Relaxed point defects in IrSiSe3 (R-3)

Each is one defect in a periodic cell, named by the atoms that it adds and removes. Nearby atoms may have rearranged, and its site needn't be the most stable one. Unless it was free, the lattice is the bulk crystal's, which may come from another functional.

One Ir vacancy (Ir9Se30Si10, charge +1), loosely relaxed in r2SCAN+rVV10:
49
Lattice="0 -7.2124 -6.3277 9.3692 -5.4093 0 -3.1231 -9.0156 6.3277" pbc="T T T"
Ir 6.25 -10.825 -6.306
Ir 3.125 -9.022 -6.301
Si 0.006 -7.22 -5.189
Se 5.399 -12.623 -4.814
Se 1.949 -10.69 -4.823
Se 5.114 -9.191 -4.758
Se 8.234 -10.648 -4.743
Se 2.278 -7.227 -4.743
Se 7.351 -12.788 -1.698
Se 1.142 -8.912 -1.653
Se 0.9 -5.369 -1.689
Se 4.266 -14.248 -1.552
Se 7.35 -8.855 -1.582
Se 7.101 -16.241 -1.53
Se -1.979 -14.254 -1.532
Se 1.149 -12.832 -1.495
Se 3.939 -10.797 -1.522
Se 4.256 -7.368 -1.532
Si 6.237 -10.861 -1.157
Si 0.024 -10.813 -1.156
Si 3.133 -16.241 -1.108
Si 3.11 -5.39 -1.13
Ir 6.334 -14.355 -0.057
Ir -0.005 -3.723 -0.094
Ir 6.256 -18.028 0.032
Ir 0.002 -14.446 0.031
Ir 3.13 -12.617 0.009
Ir 3.022 -8.956 0
Ir 6.248 -7.237 0.023
Si 3.135 -16.218 1.127
Si -0.019 -10.759 1.118
Si 6.284 -10.807 1.087
Si 3.088 -5.462 1.13
Se 5.425 -16.181 1.524
Se -1.113 -12.792 1.506
Se 5.146 -12.784 1.531
Se 2.26 -10.799 1.527
Se 5.054 -8.86 1.512
Se 8.257 -7.432 1.533
Se 1.991 -14.25 1.576
Se -1.188 -8.903 1.629
Se 1.978 -7.367 1.607
Se -0.884 -5.306 1.61
Se 3.972 -14.445 4.804
Se 1.166 -12.429 4.812
Se -1.973 -10.989 4.777
Se 4.287 -10.999 4.787
Se 0.853 -9.041 4.799
Si 6.247 -14.43 5.23

One Ir vacancy (Ir9Se30Si10, charge -1, atomic moments summing to 1.5 μB), loosely relaxed in r2SCAN+rVV10:
49
Lattice="0 -7.2124 -6.3277 9.3692 -5.4093 0 -3.1231 -9.0156 6.3277" pbc="T T T"
Ir 3.137 -9.033 -6.304
Si 0.007 -7.23 -5.201
Se 5.416 -12.603 -4.803
Se 1.964 -10.69 -4.803
Se 8.242 -10.65 -4.769
Se 5.137 -9.196 -4.775
Se 2.286 -7.225 -4.768
Se 7.343 -12.761 -1.655
Se 1.121 -8.898 -1.663
Se 7.359 -8.86 -1.555
Se 0.886 -5.406 -1.638
Se 7.103 -16.222 -1.532
Se 4.274 -14.229 -1.549
Se 1.15 -12.819 -1.528
Se 3.926 -10.787 -1.533
Se 4.248 -7.366 -1.546
Si 3.14 -16.228 -1.131
Si 6.224 -10.856 -1.135
Si 0.025 -10.802 -1.139
Si 3.09 -5.397 -1.119
Ir 6.271 -18.024 0.012
Ir 0.004 -14.448 0
Ir 6.321 -14.361 -0.026
Ir 3.126 -12.599 0.009
Ir 3.011 -8.959 -0.016
Ir 6.239 -7.22 0.011
Ir -0.001 -3.714 -0.039
Si 3.147 -16.218 1.105
Si -0.037 -10.781 1.112
Si 6.267 -10.781 1.105
Si 3.111 -5.463 1.126
Se 5.431 -16.188 1.525
Se -1.11 -12.816 1.528
Se 5.133 -12.771 1.539
Se 2.247 -10.786 1.528
Se 5.031 -8.839 1.516
Se 8.243 -7.433 1.534
Se 1.99 -14.254 1.551
Se 2.003 -7.36 1.628
Se -0.914 -5.34 1.634
Se -1.186 -8.927 1.664
Se 3.984 -14.45 4.788
Se 1.159 -12.443 4.791
Se -1.964 -11.023 4.787
Se 4.296 -10.986 4.768
Se 0.858 -9.05 4.786
Se -1.98 -7.047 4.781
Si 6.264 -14.451 5.219
Ir 3.139 -12.629 6.32

One Ir vacancy (Ir9Se30Si10, charge -3), loosely relaxed in r2SCAN+rVV10:
49
Lattice="0 -7.2124 -6.3277 9.3692 -5.4093 0 -3.1231 -9.0156 6.3277" pbc="T T T"
Si 0.006 -7.246 -5.207
Se 5.423 -12.576 -4.815
Se 1.971 -10.687 -4.8
Se 8.253 -10.66 -4.781
Se 5.154 -9.2 -4.802
Se 2.29 -7.238 -4.789
Se 4.303 -14.201 -1.552
Se 7.339 -12.732 -1.629
Se 1.068 -8.875 -1.646
Se 4.242 -7.368 -1.554
Se 0.881 -5.441 -1.611
Se 7.098 -16.208 -1.519
Se 1.139 -12.803 -1.536
Se 3.903 -10.771 -1.523
Se 7.352 -8.871 -1.536
Si 3.159 -16.201 -1.157
Si 6.209 -10.869 -1.121
Si 0.025 -10.776 -1.13
Si 3.06 -5.407 -1.122
Ir 6.281 -18.03 0.005
Ir 0.014 -14.466 -0.023
Ir 6.292 -14.381 0.007
Ir 3.122 -12.604 0.01
Ir 3.023 -8.955 -0.014
Ir 6.235 -7.202 0.005
Ir -0.012 -3.684 -0.003
Ir 3.146 -1.837 0.007
Si 3.164 -16.224 1.081
Si -0.052 -10.781 1.112
Si 6.262 -10.756 1.118
Si 3.119 -5.463 1.116
Se 5.438 -16.199 1.534
Se 1.99 -14.271 1.543
Se -1.092 -12.835 1.521
Se 5.123 -12.755 1.548
Se 2.238 -10.778 1.518
Se 5.015 -8.817 1.518
Se 8.231 -7.436 1.541
Se -1.183 -8.95 1.712
Se 2.026 -7.33 1.669
Se -0.938 -5.365 1.656
Se 4.311 -10.964 4.746
Se 3.999 -14.455 4.769
Se 1.164 -12.464 4.77
Se -1.965 -11.06 4.791
Se 0.877 -9.063 4.77
Se -1.978 -7.056 4.774
Si 6.28 -14.473 5.209
Ir 3.162 -12.623 6.288

One Ir vacancy (Ir9Se30Si10, charge -2, atomic moments summing to 0.8 μB), loosely relaxed in r2SCAN+rVV10:
49
Lattice="0 -7.2124 -6.3277 9.3692 -5.4093 0 -3.1231 -9.0156 6.3277" pbc="T T T"
Ir 3.139 -9.041 -6.306
Si 0.009 -7.236 -5.201
Se 5.406 -12.588 -4.809
Se 1.961 -10.679 -4.79
Se 8.252 -10.651 -4.774
Se 5.146 -9.196 -4.782
Se 2.293 -7.227 -4.778
Se 7.331 -12.752 -1.658
Se 4.278 -14.225 -1.555
Se 1.072 -8.863 -1.618
Se 0.884 -5.404 -1.63
Se 7.112 -16.222 -1.537
Se 1.147 -12.815 -1.546
Se 3.913 -10.772 -1.53
Se 7.36 -8.85 -1.544
Se 4.238 -7.361 -1.525
Si 3.146 -16.229 -1.148
Si 0.037 -10.796 -1.139
Si 6.217 -10.845 -1.127
Si 3.055 -5.399 -1.117
Ir 6.279 -18.029 -0.003
Ir 0.007 -14.458 -0.021
Ir 6.321 -14.364 -0.034
Ir 3.125 -12.6 0
Ir 3.019 -8.961 0.002
Ir 6.241 -7.213 0.022
Ir -0.012 -3.666 -0.01
Si 3.158 -16.223 1.088
Si -0.046 -10.798 1.102
Si 6.277 -10.77 1.112
Si 3.095 -5.458 1.131
Se 5.439 -16.191 1.516
Se 1.991 -14.265 1.535
Se -1.105 -12.833 1.523
Se 5.134 -12.763 1.528
Se 2.24 -10.792 1.526
Se 5.033 -8.837 1.527
Se 8.236 -7.427 1.556
Se -0.919 -5.377 1.625
Se -1.179 -8.932 1.653
Se 2.041 -7.362 1.678
Se 3.988 -14.454 4.787
Se 1.159 -12.462 4.796
Se -1.962 -11.039 4.785
Se 4.302 -10.985 4.752
Se 0.864 -9.064 4.778
Se -1.98 -7.055 4.77
Si 6.272 -14.464 5.217
Ir 3.151 -12.626 6.314

One Si vacancy (Ir10Se30Si9, charge -2), loosely relaxed in r2SCAN+rVV10:
49
Lattice="0 -7.2124 -6.3277 9.3692 -5.4093 0 -3.1231 -9.0156 6.3277" pbc="T T T"
Ir 3.116 -9.01 -6.316
Se 8.325 -10.8 -5.013
Se 2.084 -7.192 -5.002
Se 5.419 -12.612 -4.792
Se 1.971 -10.638 -4.762
Se 5.139 -9.177 -4.769
Se 7.114 -16.217 -1.584
Se 4.248 -14.249 -1.55
Se 1.159 -12.772 -1.57
Se 7.402 -12.79 -1.561
Se 1.135 -8.824 -1.567
Se 7.394 -8.834 -1.565
Se 4.254 -7.373 -1.584
Se 0.844 -5.42 -1.551
Se 3.979 -10.832 -1.543
Se -2.076 -14.418 -1.358
Si 3.115 -16.247 -1.11
Si 0.008 -10.813 -1.134
Si 6.261 -10.816 -1.11
Si 3.116 -5.409 -1.137
Ir 6.261 -18.029 -0.018
Ir -0.004 -14.419 -0.011
Ir 6.246 -14.426 -0.017
Ir 3.127 -12.619 0.014
Ir 3.121 -9.014 -0.023
Ir 0.003 -7.206 0.009
Ir 6.254 -7.212 -0.001
Ir -0.009 -3.608 0.007
Si 3.133 -16.226 1.127
Si -0.013 -10.822 1.102
Si 6.241 -10.823 1.126
Si 3.134 -5.386 1.1
Se 8.323 -7.221 1.348
Se 5.405 -16.216 1.539
Se 2.27 -10.801 1.535
Se 2.001 -7.384 1.543
Se 1.995 -14.262 1.573
Se -1.146 -12.804 1.559
Se 5.113 -12.811 1.559
Se 5.091 -8.862 1.557
Se -1.151 -8.846 1.551
Se -0.865 -5.417 1.576
Se 1.111 -12.46 4.753
Se 4.277 -10.997 4.757
Se 0.829 -9.025 4.785
Se 4.164 -14.443 4.984
Se -2.079 -10.836 5.002
Si 6.243 -14.424 6.323
Ir 3.131 -12.632 6.303

One Si vacancy (Ir10Se30Si9, charge -1, atomic moments summing to 0.9 μB), loosely relaxed in r2SCAN+rVV10:
49
Lattice="0 -7.2124 -6.3277 9.3692 -5.4093 0 -3.1231 -9.0156 6.3277" pbc="T T T"
Ir 6.205 -10.787 -6.32
Se 8.303 -10.798 -5.009
Se 2.107 -7.224 -5.025
Se 5.403 -12.607 -4.782
Se 1.98 -10.645 -4.78
Se 5.134 -9.142 -4.709
Se 7.109 -16.225 -1.566
Se 1.157 -12.776 -1.57
Se 7.392 -12.796 -1.562
Se 1.137 -8.831 -1.569
Se 7.386 -8.831 -1.561
Se 4.264 -7.388 -1.58
Se 0.847 -5.427 -1.561
Se 4.255 -14.249 -1.545
Se 3.975 -10.83 -1.547
Se -2.088 -14.417 -1.35
Si 3.12 -5.432 -1.152
Si 3.122 -16.239 -1.1
Si 0.007 -10.816 -1.134
Si 6.254 -10.817 -1.111
Ir 6.252 -18.031 0.007
Ir -0.01 -14.431 -0.023
Ir 6.245 -14.424 -0.006
Ir 3.131 -12.617 0.008
Ir 3.122 -9.016 -0.018
Ir 0 -7.208 -0.003
Ir 6.256 -7.202 0.013
Ir -0.001 -3.608 -0.018
Si 3.129 -16.203 1.141
Si -0.007 -10.82 1.103
Si 6.241 -10.821 1.126
Si 3.127 -5.396 1.089
Se 8.337 -7.219 1.336
Se 5.403 -16.21 1.549
Se 2.274 -10.804 1.535
Se -1.144 -8.84 1.55
Se 1.993 -7.386 1.534
Se 1.985 -14.247 1.567
Se -1.138 -12.805 1.554
Se 5.111 -12.805 1.565
Se 5.094 -8.858 1.561
Se -0.861 -5.409 1.56
Se 1.115 -12.493 4.696
Se 4.268 -10.991 4.772
Se 0.845 -9.028 4.774
Se 4.141 -14.412 5.012
Se -2.056 -10.839 4.999
Si 6.246 -14.422 6.323
Ir 0.042 -10.852 6.308

One Se vacancy (Ir10Se29Si10, charge -2), loosely relaxed in r2SCAN+rVV10:
49
Lattice="0 -7.2124 -6.3277 9.3692 -5.4093 0 -3.1231 -9.0156 6.3277" pbc="T T T"
Se 5.217 -9.204 -4.862
Se 5.547 -12.521 -4.832
Se 2.03 -10.657 -4.777
Se 2.332 -7.242 -4.828
Si -0.111 -6.965 -4.747
Se 7.094 -16.226 -1.588
Se 4.253 -14.221 -1.585
Se 1.128 -12.786 -1.58
Se 3.987 -10.833 -1.55
Se 1.151 -8.847 -1.57
Se 4.312 -7.399 -1.553
Se 7.408 -12.812 -1.542
Se 7.412 -8.862 -1.538
Se 0.87 -5.433 -1.546
Si 3.091 -16.199 -1.189
Si -0.016 -10.817 -1.153
Si 6.267 -10.837 -1.102
Si 3.151 -5.429 -1.15
Ir 6.083 -18.069 -0.12
Ir 6.229 -14.452 -0.017
Ir -0.054 -14.435 -0.04
Ir 3.113 -12.618 -0.011
Ir 3.13 -9.025 -0.02
Ir 0.024 -7.232 0.004
Ir 6.296 -7.196 0.012
Ir 0.037 -3.632 0.02
Si 3.108 -16.207 1.051
Si -0.077 -10.883 1.085
Si 6.25 -10.828 1.135
Si 3.231 -5.381 1.09
Se 5.359 -16.29 1.48
Se 1.94 -14.255 1.511
Se -1.283 -12.865 1.508
Se 5.093 -12.824 1.543
Se 2.222 -10.82 1.516
Se -1.166 -8.879 1.535
Se 5.114 -8.839 1.544
Se 2.047 -7.373 1.536
Se 8.276 -7.434 1.543
Se -0.833 -5.438 1.548
Se 4.244 -10.944 4.623
Se 1.125 -12.475 4.718
Se 0.81 -9.025 4.75
Se 4.068 -14.439 4.814
Se -2.077 -7.109 4.796
Se -2.012 -10.931 4.897
Si 6.22 -14.385 5.635
Ir 3.234 -12.528 6.172
Ir 0.036 -10.836 6.322

One Se vacancy (Ir10Se29Si10, charge -1, atomic moments summing to 0.7 μB), loosely relaxed in r2SCAN+rVV10:
49
Lattice="0 -7.2124 -6.3277 9.3692 -5.4093 0 -3.1231 -9.0156 6.3277" pbc="T T T"
Si -0.141 -6.939 -4.853
Se 8.266 -14.612 -4.789
Se 5.517 -12.543 -4.827
Se 2.01 -10.646 -4.773
Se 5.197 -9.206 -4.826
Se 2.295 -7.229 -4.844
Se 7.075 -16.25 -1.572
Se 4.259 -14.233 -1.581
Se 1.145 -12.793 -1.584
Se 7.412 -12.805 -1.551
Se 3.98 -10.839 -1.55
Se 1.138 -8.84 -1.57
Se 4.3 -7.406 -1.552
Se 7.404 -8.855 -1.549
Se 0.867 -5.422 -1.542
Si 3.103 -16.212 -1.171
Si -0.005 -10.831 -1.148
Si 6.26 -10.834 -1.103
Si 3.154 -5.435 -1.13
Ir 6.14 -18.069 -0.093
Ir 6.245 -14.457 -0.029
Ir -0.029 -14.433 -0.039
Ir 3.119 -12.627 -0.007
Ir 3.12 -9.032 -0.02
Ir 0.018 -7.221 0.006
Ir 6.284 -7.21 0.012
Ir 0.02 -3.616 0.01
Si 3.116 -16.219 1.068
Si -0.055 -10.86 1.088
Si 6.25 -10.83 1.131
Si 3.204 -5.382 1.108
Se 5.374 -16.282 1.502
Se 1.952 -14.261 1.521
Se -1.235 -12.85 1.518
Se 5.105 -12.83 1.539
Se 2.239 -10.827 1.522
Se -1.161 -8.866 1.537
Se 5.1 -8.847 1.544
Se 2.032 -7.378 1.538
Se -0.835 -5.419 1.551
Se 4.263 -10.965 4.648
Se 0.821 -9.027 4.75
Se 4.029 -14.449 4.797
Se 1.16 -12.455 4.76
Se -2.042 -7.093 4.779
Se -2.003 -10.939 4.878
Si 6.216 -14.388 5.548
Ir 3.195 -12.552 6.192
Ir 0.031 -10.839 6.315

One interstitial Ir atom (Ir11Se30Si10, charge +1), loosely relaxed in r2SCAN+rVV10:
51
Lattice="0 -7.2124 -6.3277 9.3692 -5.4093 0 -3.1231 -9.0156 6.3277" pbc="T T T"
Ir 3.063 -8.975 -6.316
Ir 6.257 -10.834 -6.108
Si 0.003 -7.221 -5.225
Se 1.767 -10.573 -4.842
Se 5.01 -9.108 -4.844
Se 2.257 -7.175 -4.775
Se 5.957 -12.883 -4.661
Se 8.305 -10.634 -4.678
Ir 4.674 -11.159 -3.66
Se 7.379 -8.843 -1.764
Se 7.024 -16.259 -1.55
Se 7.481 -12.897 -1.559
Se 1.076 -12.799 -1.577
Si 6.227 -10.903 -1.57
Se 1.078 -8.833 -1.571
Se 4.221 -7.345 -1.562
Se 4.208 -14.286 -1.539
Se -2.006 -14.2 -1.535
Se 0.965 -5.466 -1.528
Se 3.814 -10.846 -1.435
Si -0.06 -10.821 -1.135
Si 3.067 -16.245 -1.033
Si 3.183 -5.412 -0.842
Ir -0.041 -3.624 -0.185
Ir 6.255 -7.298 -0.141
Ir -0.032 -14.404 0.012
Ir 6.226 -14.425 -0.03
Ir 3.051 -12.63 -0.01
Ir 3.075 -8.967 -0.046
Ir 0.006 -7.203 0.022
Ir 6.227 -18.019 0.057
Si 6.22 -10.828 0.738
Si -0.038 -10.781 1.105
Si 3.146 -16.084 1.217
Se 5.122 -8.91 1.406
Se 8.271 -7.463 1.427
Se -0.937 -5.358 1.391
Si 3.125 -5.296 1.434
Se 5.113 -12.729 1.457
Se 2.242 -10.777 1.524
Se 5.413 -16.171 1.59
Se 1.919 -14.187 1.615
Se -1.143 -12.771 1.579
Se -1.181 -8.813 1.553
Se 1.985 -7.386 1.614
Se -1.968 -10.955 4.701
Se 3.958 -14.361 4.815
Se 0.817 -9.009 4.802
Se 1.15 -12.485 4.907
Se 4.204 -11.027 4.9
Si 6.25 -14.398 5.193

One interstitial Ir atom (Ir11Se30Si10, charge +3), loosely relaxed in r2SCAN+rVV10:
51
Lattice="0 -7.2124 -6.3277 9.3692 -5.4093 0 -3.1231 -9.0156 6.3277" pbc="T T T"
Ir 6.252 -10.813 -6.262
Ir 3.129 -9.025 -6.27
Si 0.041 -7.145 -5.268
Ir 3.762 -11.504 -5.069
Se 2.352 -7.091 -4.879
Se 8.278 -14.536 -4.759
Se 8.317 -10.54 -4.849
Se 5.798 -12.698 -4.697
Se 1.697 -10.354 -4.72
Se 5.188 -9.043 -4.745
Si 2.857 -13.113 -3.686
Se 4.124 -14.212 -1.769
Se 7.092 -16.21 -1.746
Se 1.232 -12.7 -1.669
Se 7.504 -12.687 -1.637
Se 4.033 -10.755 -1.577
Se 7.396 -8.783 -1.631
Se 1.183 -8.722 -1.567
Si 3.05 -16.294 -1.302
Si 0.001 -10.698 -1.322
Se 4.244 -7.268 -1.343
Se 0.974 -5.381 -1.335
Si 6.323 -10.754 -1.166
Si 3.184 -5.323 -0.683
Ir 6.28 -18.003 -0.171
Ir 0.017 -14.437 -0.209
Ir 6.278 -14.373 -0.219
Ir 3.156 -12.604 -0.09
Ir 3.131 -9.027 0.018
Ir 6.288 -7.205 0.035
Ir -0.026 -3.569 0.008
Ir -0.007 -7.204 0.064
Si 3.187 -16.111 0.943
Si 0.005 -10.856 0.929
Si 6.255 -10.81 1.076
Se 5.452 -16.166 1.34
Se 1.966 -14.218 1.415
Se -1.116 -12.818 1.366
Se 5.137 -12.83 1.423
Se -1.237 -8.907 1.402
Se 2.266 -10.881 1.463
Se 5.107 -8.859 1.56
Se -0.855 -5.376 1.565
Se 1.822 -7.71 1.665
Se -1.993 -7.048 4.614
Se -1.966 -11.011 4.749
Se 4.247 -11.045 4.683
Se 0.773 -9.125 4.68
Se 3.954 -14.42 4.791
Se 1.154 -12.464 4.773
Si 6.258 -14.427 5.148

One interstitial Ir atom (Ir11Se30Si10, charge -1), loosely relaxed in r2SCAN+rVV10:
51
Lattice="0 -7.2124 -6.3277 9.3692 -5.4093 0 -3.1231 -9.0156 6.3277" pbc="T T T"
Si 0.027 -7.222 -5.318
Se 8.314 -10.619 -4.869
Se 5.111 -9.351 -4.884
Se 5.963 -12.584 -4.848
Se 1.791 -10.577 -4.842
Se 2.278 -7.25 -4.811
Ir 4.492 -11.297 -3.369
Se 7.36 -8.872 -1.741
Se 7.08 -16.172 -1.573
Si 6.165 -10.925 -1.575
Se 4.177 -14.171 -1.484
Se 7.487 -12.853 -1.548
Se 1.077 -12.782 -1.497
Se 1.092 -8.809 -1.476
Se 4.185 -7.379 -1.478
Se 0.974 -5.473 -1.465
Se 3.644 -10.799 -1.266
Si 3.112 -16.219 -1.07
Si -0.044 -10.793 -1.063
Si 3.198 -5.423 -0.775
Ir -0.04 -3.611 -0.163
Ir 6.284 -7.251 -0.138
Ir 6.274 -17.988 -0.046
Ir -0.034 -14.452 0.006
Ir 6.215 -14.384 -0.021
Ir 3.117 -1.835 -0.019
Ir 3.004 -12.623 0.138
Ir 3.032 -8.944 0.123
Ir -0.02 -7.192 0.077
Si 6.166 -10.787 0.73
Si 3.111 -16.243 1.176
Si -0.063 -10.792 1.176
Se 8.258 -7.412 1.401
Se -0.987 -5.325 1.403
Se 5.408 -16.19 1.511
Se 5.115 -12.706 1.509
Se 5.15 -8.832 1.454
Si 3.147 -5.325 1.512
Se 1.903 -14.326 1.642
Se -1.164 -12.812 1.557
Se -1.215 -8.82 1.595
Se 2.185 -10.778 1.684
Se 1.928 -7.326 1.716
Se 4.038 -14.442 4.638
Se -1.928 -10.992 4.678
Se 4.314 -10.873 4.657
Se -1.96 -6.999 4.719
Se 1.137 -12.539 4.803
Se 0.848 -9.045 4.798
Si 6.296 -14.428 5.1
Ir 3.26 -12.609 6.19

One interstitial Ir atom (Ir11Se30Si10, charge -3), loosely relaxed in r2SCAN+rVV10:
51
Lattice="0 -7.2124 -6.3277 9.3692 -5.4093 0 -3.1231 -9.0156 6.3277" pbc="T T T"
Si -0.035 -7.229 -5.04
Se 5.417 -12.672 -4.794
Se 1.97 -10.64 -4.757
Se 8.157 -10.638 -4.761
Se 2.307 -7.2 -4.75
Se 8.252 -14.625 -4.686
Se 5.097 -9.198 -4.735
Ir 3.126 -9.014 -3.17
Se 1.158 -12.77 -1.648
Se 7.461 -12.802 -1.577
Se 3.943 -10.829 -1.589
Se 1.153 -8.833 -1.606
Se 7.368 -8.815 -1.647
Se 4.281 -7.391 -1.581
Se 7.047 -16.27 -1.547
Se -2.007 -14.288 -1.509
Se 4.226 -14.259 -1.541
Se 0.831 -5.358 -1.544
Si 6.285 -10.801 -1.296
Si -0.011 -10.85 -1.243
Si 3.085 -5.401 -1.134
Si 3.119 -16.234 -1.019
Ir 6.24 -18.043 0.037
Ir 0.056 -14.407 -0.021
Ir 6.255 -14.412 -0.046
Ir 3.07 -12.64 0.01
Ir 3.124 -9.022 0.026
Ir 6.303 -7.278 0.028
Ir 0.045 -7.181 -0.005
Ir 6.203 -3.64 -0.008
Ir -0.05 -3.537 -0.036
Si 0.008 -10.812 1.01
Si 6.259 -10.813 0.969
Si 3.164 -5.417 1.122
Si 3.138 -16.197 1.234
Se 5.448 -16.186 1.539
Se -1.099 -12.787 1.531
Se 5.132 -12.76 1.502
Se 2.26 -10.821 1.528
Se -1.112 -8.851 1.495
Se 5.13 -8.898 1.54
Se -0.867 -5.354 1.501
Se 1.968 -14.276 1.638
Se 2.019 -7.38 1.552
Se 3.993 -14.48 4.812
Se 1.106 -12.453 4.763
Se 4.238 -10.983 4.823
Se -2.003 -10.936 4.775
Se 0.868 -9.013 4.789
Si 6.236 -14.433 5.35
Ir 0.001 -10.813 6.29

One interstitial Ir atom (Ir11Se30Si10, charge +2, atomic moments summing to 0.9 μB), loosely relaxed in r2SCAN+rVV10:
51
Lattice="0 -7.2124 -6.3277 9.3692 -5.4093 0 -3.1231 -9.0156 6.3277" pbc="T T T"
Ir 3.141 -9.001 -6.268
Si 0.046 -7.13 -5.27
Se 8.329 -10.523 -4.871
Se 2.352 -7.087 -4.87
Se 8.257 -14.514 -4.801
Ir 3.642 -11.634 -4.81
Se 5.192 -9.082 -4.756
Se 5.827 -12.619 -4.741
Se 1.672 -10.284 -4.716
Si 2.762 -13.261 -3.613
Se 7.1 -16.198 -1.756
Se 4.11 -14.257 -1.785
Se 1.215 -12.728 -1.658
Se 7.387 -8.777 -1.66
Se 7.512 -12.684 -1.645
Se 4.04 -10.759 -1.629
Se 1.181 -8.719 -1.578
Si 3.06 -16.318 -1.274
Si 0.002 -10.697 -1.339
Se 4.21 -7.218 -1.335
Se 1.005 -5.372 -1.311
Si 6.325 -10.745 -1.203
Si 3.181 -5.3 -0.535
Ir 6.285 -17.983 -0.175
Ir 0.048 -14.441 -0.184
Ir 6.278 -14.366 -0.216
Ir 3.168 -12.615 -0.115
Ir 3.175 -19.788 0.008
Ir 3.138 -9.029 -0.009
Ir 6.284 -7.177 0.001
Ir -0.037 -3.555 -0.003
Ir -0.008 -7.2 0.059
Si 0.02 -10.864 0.914
Si 3.183 -16.148 0.966
Si 6.257 -10.785 1.041
Se 5.459 -16.159 1.35
Se 2.001 -14.219 1.424
Se -1.11 -12.811 1.365
Se 5.145 -12.809 1.41
Se 2.288 -10.899 1.437
Se -1.237 -8.915 1.382
Se 5.113 -8.832 1.527
Se -0.859 -5.363 1.549
Se 1.781 -7.807 1.656
Se 4.276 -11.009 4.625
Se -1.968 -7.043 4.635
Se 0.79 -9.127 4.682
Se 3.972 -14.398 4.767
Se 1.12 -12.504 4.816
Se -1.955 -10.995 4.764
Si 6.266 -14.419 5.145

One interstitial Ir atom (Ir11Se30Si10, charge -2, atomic moments summing to 0.8 μB), loosely relaxed in r2SCAN+rVV10:
51
Lattice="0 -7.2124 -6.3277 9.3692 -5.4093 0 -3.1231 -9.0156 6.3277" pbc="T T T"
Si -0.043 -7.234 -5.05
Se 5.426 -12.669 -4.803
Se 1.98 -10.652 -4.772
Se 2.295 -7.234 -4.775
Se 8.242 -14.629 -4.689
Se 8.174 -10.632 -4.746
Se 5.103 -9.196 -4.746
Ir 3.125 -9.015 -3.169
Se 7.055 -16.281 -1.558
Se 1.139 -12.814 -1.614
Se 7.445 -12.809 -1.592
Se 3.955 -10.797 -1.563
Se 1.146 -8.836 -1.592
Se 7.378 -8.811 -1.649
Se 4.271 -7.379 -1.567
Se -2.004 -14.283 -1.486
Se 4.236 -14.261 -1.547
Se 0.823 -5.362 -1.536
Si 6.293 -10.797 -1.288
Si -0.014 -10.859 -1.234
Si 3.083 -5.393 -1.135
Si 3.125 -16.237 -1.026
Ir 6.269 -14.426 -0.052
Ir 6.227 -18.03 0.043
Ir 0.047 -14.434 0.005
Ir 3.078 -12.612 -0.014
Ir 3.116 -9.008 0.044
Ir 6.307 -7.277 0.018
Ir 0.025 -7.184 -0.008
Ir 6.223 -3.635 -0.003
Ir -0.056 -3.541 -0.03
Si 0.002 -10.809 1.017
Si 6.252 -10.799 0.975
Si 3.167 -5.425 1.123
Si 3.14 -16.189 1.226
Se 5.44 -16.174 1.549
Se -1.109 -12.785 1.539
Se 5.13 -12.763 1.476
Se 2.256 -10.813 1.534
Se 5.127 -8.88 1.543
Se -1.119 -8.844 1.51
Se -0.881 -5.36 1.506
Se 1.987 -14.233 1.605
Se 1.99 -7.371 1.556
Se 4.008 -14.473 4.81
Se 1.137 -12.463 4.76
Se -2 -10.953 4.773
Se 4.246 -10.99 4.808
Se 0.871 -9.02 4.785
Si 6.244 -14.444 5.342
Ir 0.011 -10.826 6.272

One interstitial Si atom (Ir10Se30Si11, charge +2), loosely relaxed in r2SCAN+rVV10:
51
Lattice="0 -7.2124 -6.3277 9.3692 -5.4093 0 -3.1231 -9.0156 6.3277" pbc="T T T"
Si 0.034 -7.179 -5.24
Se 5.523 -12.646 -4.754
Se 2.075 -10.812 -4.767
Se 8.287 -10.616 -4.782
Se 5.152 -9.249 -4.798
Se 2.314 -7.277 -4.818
Se 8.2 -14.439 -4.567
Se 7.054 -8.825 -1.938
Se 1.1 -5.554 -1.753
Se 4.287 -7.452 -1.591
Se 7.125 -16.229 -1.53
Se 4.293 -14.26 -1.529
Se -1.947 -14.202 -1.504
Se 1.186 -12.819 -1.519
Se 7.492 -12.788 -1.519
Se 3.972 -10.889 -1.522
Se 1.155 -8.827 -1.499
Si 3.166 -16.26 -1.103
Si 6.267 -10.871 -1.139
Si 0.025 -10.842 -1.082
Si 3.296 -5.465 -1.101
Ir 8.717 -8.043 -0.47
Ir 6.295 -18.009 0.031
Ir 0.026 -14.453 0.014
Ir 6.302 -14.412 -0.001
Ir 3.147 -12.657 0.041
Ir 3.145 -9.053 0.006
Ir 6.261 -7.295 -0.011
Ir 3.149 -1.882 -0.026
Ir 0.086 -7.111 0.062
Si 0.312 -4.495 0.212
Si 3.152 -16.239 1.128
Si 6.24 -10.817 1.117
Si 0.054 -10.825 1.151
Si 3.281 -5.522 1.154
Se 5.441 -16.192 1.547
Se -1.092 -8.815 1.548
Se 1.991 -14.284 1.582
Se -1.092 -12.811 1.575
Se 5.135 -12.814 1.558
Se 2.33 -10.834 1.573
Se 5.106 -8.861 1.568
Se 2.064 -7.44 1.603
Se -0.952 -5.57 1.895
Se -1.806 -10.95 4.628
Se 4.013 -14.466 4.752
Se 1.228 -12.484 4.757
Se 4.335 -11.006 4.785
Se 0.869 -9.056 4.815
Si 6.326 -14.437 5.153
Ir 3.191 -12.652 6.31
